Relaxed structures from a DFT study of these cases:
- the sublimation HfI4(s) → HfI4(g); chain structure, 4 formula units per primitive cell
- the sublimation 2 HfI4(s) → Hf2I8(g); chain structure, 4 formula units per primitive cell
- gaseous HfI4 in the saturated vapor over solid HfI4; chain structure, 4 formula units per primitive cell
- gaseous Hf2I8 in the saturated vapor over solid HfI4; chain structure, 4 formula units per primitive cell
- gaseous Hf2I8, the dimer of HfI4; 4 formula units per primitive cell

They can include metastable forms, forms that only their symmetry keeps from distorting, and reference structures, such as a clean host or a free molecule. Many lattices were held, and may come from another functional.

The crystal (HfI4), relaxed in rev-vdW-DF2 with the lattice free:
{"group": "C2/c", "cell": {"a": 11.679, "b": 11.694, "c": 12.948, "beta": 115.95}, "sites": [["Hf", "8f", 0.0773, 0.1388, 0.6247], ["I", "8f", 0.0539, 0.3687, 0.6176], ["I", "8f", 0.0642, 0.1184, 0.1192], ["I", "8f", 0.1758, 0.1157, 0.869], ["I", "8f", 0.188, 0.3751, 0.3671]]}

A free molecule (2 Hf and 8 I atoms), relaxed in rev-vdW-DF2:
10
pbc="F F F"
I -0.943 2.495 -3.004
I -3.615 1.692 0.455
I -3.407 -0.788 -2.814
I 0.943 -2.495 3.004
I 3.615 -1.692 -0.455
I 3.407 0.788 2.814
I -0.347 -1.702 -0.663
I 0.347 1.702 0.663
Hf -1.794 0.678 -1.228
Hf 1.794 -0.678 1.228

A free molecule (2 Hf and 8 I atoms), relaxed in rev-vdW-DF2:
10
pbc="F F F"
I -0.74 3.292 -2.833
I -3.982 1.429 -1.229
I -0.968 -0.975 -3.089
I 0.512 -1.969 3.908
I 1.646 -2.952 -0.101
I 3.754 -0.106 2.304
I -1.545 -0.272 1.172
I 1.352 1.393 -0.261
Hf -1.315 1.064 -1.422
Hf 1.287 -0.904 1.552
